Relaxed surfaces of ZrCa2O4 (Pbca)

Miller indices refer to the conventional cell with roughly a = 5.6 Å, b = 5.8 Å, c = 12.0 Å. A slab's termination, or an adsorbate's site, needn't be the most stable one. Unless it was free, the lattice is the bulk crystal's, which may come from another functional.

A (001) slab (8 Ca, 16 O and 4 Zr atoms), relaxed in r2SCAN:
28
Lattice="5.6716 0 0 0 5.8167 0 0 0 24.9045" pbc="T T F"
O 0.562 2.598 7.539
O 2.274 5.506 7.539
Ca 0.174 0.368 7.719
Ca 2.662 3.276 7.719
O 3.9 1.803 9.062
O 4.608 4.711 9.062
Zr 2.853 0.015 9.472
Zr 5.655 2.924 9.472
O 1.071 1.102 9.874
O 1.765 4.011 9.874
Ca 2.9 2.576 11.337
Ca 5.608 5.484 11.337
O 3.396 0.263 11.486
O 5.111 3.171 11.486
O 0.561 0.263 13.419
O 2.275 3.171 13.419
Ca 0.064 2.576 13.567
Ca 2.772 5.484 13.567
O 3.907 1.102 15.031
O 4.601 4.011 15.031
Zr 0.017 0.015 15.433
Zr 2.819 2.924 15.433
O 1.064 1.803 15.843
O 1.772 4.711 15.843
Ca 3.01 0.368 17.185
Ca 5.498 3.276 17.185
O 3.397 2.598 17.366
O 5.11 5.506 17.366

A (100) slab (32 Ca, 64 O and 16 Zr atoms), relaxed in r2SCAN:
112
Lattice="5.8167 0 0 0 23.6162 0 0 0 25.746" pbc="T T F"
O 4 6.148 7.644
O 4 17.956 7.644
O 4.982 0.07 7.743
O 4.982 11.878 7.743
O 2.564 9.963 7.919
O 2.564 21.771 7.919
O 5.615 3.882 8.21
O 5.615 15.69 8.21
Ca 3.234 4.078 8.338
Ca 0.363 10.055 8.315
Ca 3.234 15.886 8.338
Ca 0.363 21.863 8.315
Zr 5.673 5.856 8.631
Ca 2.729 7.759 8.581
Zr 3.251 11.695 8.639
Zr 5.673 17.664 8.631
Ca 2.729 19.568 8.581
Zr 3.251 23.503 8.639
Ca 0.349 1.778 8.676
Ca 0.349 13.586 8.676
O 2.7 1.886 8.811
O 2.7 13.694 8.811
O 0.365 7.878 8.935
O 0.365 19.686 8.935
O 1.87 5.543 9.551
O 1.87 17.351 9.551
O 1.273 11.509 9.839
O 1.273 23.318 9.839
O 4.772 5.588 10.391
O 4.062 11.346 10.446
O 4.772 17.396 10.391
O 4.062 23.154 10.446
O 3.207 7.938 10.794
O 3.207 19.746 10.794
O 5.512 1.965 10.865
O 5.512 13.774 10.865
Ca 3.201 1.782 11.264
Zr 2.873 5.947 11.345
Ca 5.522 7.773 11.263
Ca 3.201 13.59 11.264
Zr 2.873 17.755 11.345
Ca 5.522 19.581 11.263
Zr 0.075 0.007 11.475
Ca 0.322 4.041 11.453
Zr 0.075 11.815 11.475
Ca 0.322 15.849 11.453
Ca 2.609 9.965 11.593
Ca 2.609 21.773 11.593
O 2.668 3.904 11.852
O 2.668 15.712 11.852
O 0.299 9.81 12.028
O 0.299 21.618 12.028
O 1.151 6.328 12.443
O 1.151 18.136 12.443
O 1.799 0.456 12.598
O 1.799 12.264 12.598
O 4.056 6.36 13.08
O 4.056 18.168 13.08
O 4.704 0.424 13.235
O 4.704 12.232 13.235
O 5.556 3.906 13.649
O 5.556 15.714 13.649
O 3.187 9.808 13.825
O 3.187 21.616 13.825
Ca 3.247 4.06 14.085
Ca 3.247 15.869 14.085
Zr 5.78 5.911 14.203
Ca 5.533 9.945 14.225
Zr 5.78 17.719 14.203
Ca 5.533 21.753 14.225
Zr 2.983 0.043 14.333
Zr 2.983 11.851 14.333
Ca 0.333 1.869 14.414
Ca 2.655 7.686 14.414
Ca 0.333 13.677 14.414
Ca 2.655 19.494 14.414
O 0.344 7.869 14.813
O 0.344 19.678 14.813
O 2.648 2.034 14.883
O 2.648 13.842 14.883
O 1.793 5.442 15.232
O 1.793 17.25 15.232
O 1.083 11.492 15.286
O 1.083 23.3 15.286
O 4.582 5.605 15.838
O 4.582 17.413 15.838
O 3.985 11.447 16.126
O 3.985 23.255 16.126
O 5.491 1.974 16.743
O 5.491 13.782 16.743
O 3.155 7.79 16.867
O 3.155 19.598 16.867
Zr 2.605 5.791 17.038
Ca 5.506 7.682 17.001
Zr 0.183 11.76 17.047
Zr 2.605 17.599 17.038
Ca 5.506 19.49 17.001
Zr 0.183 23.568 17.047
Ca 3.126 1.855 17.096
Ca 3.126 13.664 17.096
Ca 2.622 9.982 17.339
Ca 2.622 21.79 17.339
Ca 5.492 4.151 17.363
Ca 5.492 15.959 17.363
O 0.24 9.786 17.468
O 0.24 21.594 17.468
O 3.291 4.059 17.759
O 3.291 15.867 17.759
O 0.873 5.974 17.935
O 0.873 17.782 17.935
O 1.855 0.244 18.034
O 1.855 12.052 18.034

A (010) slab (16 Ca, 32 O and 8 Zr atoms), relaxed in r2SCAN:
56
Lattice="5.6716 0 0 0 11.8081 0 0 0 26.0429" pbc="T T F"
O 3.807 6.086 7.749
O 0.971 11.626 7.749
O 0.575 7.863 8.435
O 3.411 9.849 8.435
Ca 0.185 1.778 8.585
Ca 3.021 4.126 8.585
Zr 5.498 6.052 8.715
Zr 2.662 11.66 8.715
O 2.459 1.978 8.857
O 5.294 3.926 8.857
Ca 2.724 7.763 8.867
Ca 5.56 9.95 8.867
O 4.554 0.381 9.816
O 1.718 5.523 9.816
O 4.598 6.334 10.486
O 1.762 11.379 10.486
Ca 2.814 1.79 11.218
Ca 5.65 4.114 11.218
O 2.268 7.914 11.337
O 5.103 9.799 11.337
Zr 2.789 5.938 11.548
Zr 5.625 11.774 11.548
O 0.568 1.986 11.715
O 3.404 3.918 11.715
Ca 0.067 7.75 11.959
Ca 2.903 9.962 11.959
O 3.961 0.408 12.728
O 1.126 5.496 12.728
O 3.961 6.312 13.315
O 1.126 11.4 13.315
Ca 0.067 1.846 14.083
Ca 2.903 4.058 14.083
O 0.568 7.89 14.328
O 3.404 9.822 14.328
Zr 2.789 0.034 14.495
Zr 5.625 5.87 14.495
O 2.268 2.01 14.706
O 5.103 3.895 14.706
Ca 2.814 7.694 14.825
Ca 5.65 10.018 14.825
O 4.598 0.429 15.557
O 1.762 5.475 15.557
O 4.554 6.285 16.227
O 1.718 11.427 16.227
Ca 2.724 1.858 17.176
Ca 5.56 4.046 17.176
O 2.459 7.882 17.186
O 5.294 9.83 17.186
Zr 5.498 0.148 17.328
Zr 2.662 5.756 17.328
Ca 0.185 7.682 17.458
Ca 3.021 10.03 17.458
O 0.575 1.959 17.608
O 3.411 3.945 17.608
O 3.807 0.182 18.294
O 0.971 5.722 18.294

A (110) slab (24 Ca, 48 O and 12 Zr atoms), relaxed in r2SCAN with the first 28 atoms held:
84
Lattice="8.1241 0 0 0 11.8081 0 0 0 26.3523" pbc="T T F"
O 6.56 3.914 11.571
O 0.253 6.325 11.727
O 2.872 7.894 11.936
Ca 6.151 9.975 11.886
Ca 2.008 9.975 11.969
O 0.691 0.421 12.153
Zr 2.288 5.904 12.161
Zr 6.35 5.904 12.161
O 3.885 11.387 12.169
Ca 2.567 1.833 12.353
Ca 6.548 1.833 12.436
O 1.703 3.914 12.386
O 4.322 5.483 12.595
O 6.139 7.894 12.751
O 4.58 1.99 13.601
O 6.398 11.387 13.757
Ca 4.171 7.737 13.917
Ca 0.028 7.737 14
O 0.893 9.818 13.966
Zr 0.308 0 14.191
Zr 4.37 0 14.191
O 6.835 5.483 14.184
O 1.905 6.325 14.199
O 7.847 1.99 14.416
Ca 0.588 4.071 14.383
Ca 4.569 4.071 14.466
O 2.342 0.421 14.625
O 4.16 9.818 14.782
O 2.48 3.913 7.666
O 4.274 6.359 7.814
O 6.828 7.98 7.969
O 4.675 0.347 8.108
Ca 1.478 9.926 8.114
Ca 6.059 10.057 8.055
O 7.857 11.385 8.111
Zr 2.302 5.764 8.18
Zr 6.232 6.005 8.185
Ca 6.502 1.77 8.299
Ca 2.494 1.894 8.391
O 6.084 3.962 8.49
O 0.241 5.702 8.531
O 2.053 7.937 8.645
O 0.448 1.995 9.438
O 2.229 11.407 9.631
Ca 0.09 7.669 9.841
Ca 3.989 7.759 9.901
O 4.87 9.825 9.935
Zr 4.26 0.002 10.074
Zr 0.195 0.073 10.121
O 2.713 5.499 10.131
O 5.89 6.337 10.141
Ca 0.269 4.094 10.234
O 3.694 2.007 10.338
Ca 4.608 4.065 10.251
O 6.31 0.474 10.534
O 0.046 9.832 10.579
O 2.55 3.928 15.773
O 4.409 6.378 15.818
O 7.026 7.911 16.014
Ca 2.326 9.998 16.119
Ca 6.112 9.969 16.101
O 4.829 0.433 16.211
Zr 2.401 5.977 16.231
O 8.007 11.403 16.221
Zr 6.459 5.906 16.278
O 5.85 3.921 16.417
Ca 2.506 1.765 16.511
Ca 6.731 1.855 16.451
O 0.367 5.503 16.722
O 2.148 7.899 16.915
O 0.542 2.033 17.708
O 2.355 11.606 17.821
O 4.636 9.866 17.862
Ca 0.102 7.798 17.961
Ca 4.217 7.674 18.053
Zr 4.488 0.101 18.167
Ca 1.118 4.022 18.239
O 2.862 5.481 18.242
O 6.045 6.251 18.244
Zr 0.293 11.668 18.172
Ca 4.66 4.153 18.298
O 3.892 2.076 18.384
O 6.446 0.455 18.539
O 0.115 9.818 18.686

A (001) slab (8 Ca, 16 O and 4 Zr atoms), relaxed in RPBE:
28
Lattice="5.7741 0 0 0 5.8974 0 0 0 25.0567" pbc="T T F"
O 0.563 0.315 7.543
O 2.324 3.263 7.543
Ca 0.201 2.579 7.733
Ca 2.686 5.527 7.733
O 3.974 1.125 9.093
O 4.687 4.073 9.093
Zr 2.906 2.928 9.494
Zr 5.755 5.877 9.494
O 1.093 1.84 9.894
O 1.794 4.788 9.894
Ca 2.975 0.32 11.394
Ca 5.686 3.269 11.394
O 3.439 2.69 11.538
O 5.222 5.638 11.538
O 0.552 2.69 13.519
O 2.335 5.638 13.519
Ca 0.088 0.32 13.662
Ca 2.799 3.269 13.662
O 3.98 1.84 15.163
O 4.681 4.788 15.163
Zr 0.019 2.928 15.563
Zr 2.868 5.877 15.563
O 1.087 1.125 15.964
O 1.8 4.073 15.964
Ca 3.088 2.579 17.324
Ca 5.573 5.527 17.324
O 3.45 0.315 17.514
O 5.211 3.263 17.514

A (001) slab with H added as an adsorbate (8 Ca, 1 H, 16 O and 4 Zr atoms, net moment 0.8 μB), relaxed in RPBE with the first 18 atoms held:
29
Lattice="5.7741 0 0 0 5.8974 0 0 0 25.0567" pbc="T T F"
O 0.563 0.315 6.293
O 2.324 3.263 6.293
Ca 0.201 2.579 6.483
Ca 2.686 5.527 6.483
O 3.974 1.125 7.843
O 4.687 4.073 7.843
Zr 2.906 2.928 8.244
Zr 5.755 5.877 8.244
O 1.093 1.84 8.644
O 1.794 4.788 8.644
Ca 2.975 0.32 10.144
Ca 5.686 3.269 10.144
O 3.439 2.69 10.288
O 5.222 5.638 10.288
O 0.552 2.69 12.269
O 2.335 5.638 12.269
Ca 0.088 0.32 12.412
Ca 2.799 3.269 12.412
O 4.629 4.75 13.806
O 4.009 1.773 13.894
Zr 2.906 0.006 14.206
Zr 0.003 2.939 14.33
O 1.778 4.144 14.745
O 1.161 1.155 14.754
Ca 3.001 2.694 16.241
O 5.132 3.314 16.196
Ca 0.056 5.474 16.276
O 3.604 0.361 16.378
H 3.068 5.819 17.085
